Relaxed structures: I4/mmm In(101) on Pm-3m ScRh3(111)

3 cells of In(101) on 1 of ScRh3(111), with [13-1] along [10-1]; the film is strained by −3.9% and −4.5% in the plane and +6.6% along its normal. The learned potential PET-MAD placed the film on the substrate, for up to three pairs of terminations. DFT then relaxed up to 6 Å on each side of the interface, with the rest of the substrate held and the rest of the film rigid, and the same atoms of each slab alone.

The interface (In15Rh18Sc6), relaxed in r2SCAN+rVV10:
39
Lattice="5.5025 0 0 -2.7513 4.7653 0 0 0 38.4" pbc="T T F"
Sc 2.754 1.59 6.512
Rh 0.002 1.598 6.599
Rh -1.369 3.971 6.596
Rh 1.371 3.97 6.596
Rh 1.388 0.804 8.754
Rh 4.114 0.802 8.756
Sc -0.002 3.181 8.79
Rh 2.75 3.162 8.755
Sc 0 0 10.998
Rh 2.751 0 10.998
Rh -1.376 2.383 10.998
Rh 1.376 2.383 10.998
Sc 2.752 1.587 13.241
Rh 1.37 3.964 13.249
Rh 0.003 1.593 13.25
Rh -1.365 3.963 13.253
Rh 1.371 0.78 15.481
Rh 4.142 0.783 15.481
Sc 0.011 3.169 15.476
Rh 2.758 3.183 15.481
Rh 2.758 0 17.7
Rh 1.392 2.368 17.706
Rh 4.122 2.368 17.7
Sc 2.754 4.759 17.703
In 2.766 1.567 19.92
In 0.003 3.162 19.905
In -2.73 4.732 20.819
In 0.019 3.18 22.984
In 2.778 1.586 23.059
In 0.029 0.009 23.697
In 1.951 0.086 26.236
In -0.801 1.675 26.236
In 1.951 3.263 26.236
In 3.798 0.063 29.066
In 1.046 1.651 29.066
In -1.705 3.24 29.066
In 0.142 0.062 31.894
In 2.893 1.651 31.894
In 0.142 3.239 31.894

The strained slab of I4/mmm In(101) alone (In15), relaxed in r2SCAN+rVV10:
15
Lattice="5.5025 0 0 -2.7513 4.7653 0 0 0 25.6" pbc="T T F"
In 3.731 0.015 7.142
In 0.979 1.604 7.144
In -1.77 3.193 7.141
In 0.07 0 9.97
In 2.825 1.594 9.967
In 0.074 3.179 9.974
In 1.89 0.011 12.8
In -0.862 1.599 12.8
In 1.89 3.188 12.8
In 0.986 1.576 15.631
In -1.766 3.164 15.631
In 0.986 4.753 15.631
In 2.832 1.575 18.459
In 0.081 3.164 18.459
In -2.67 4.752 18.459
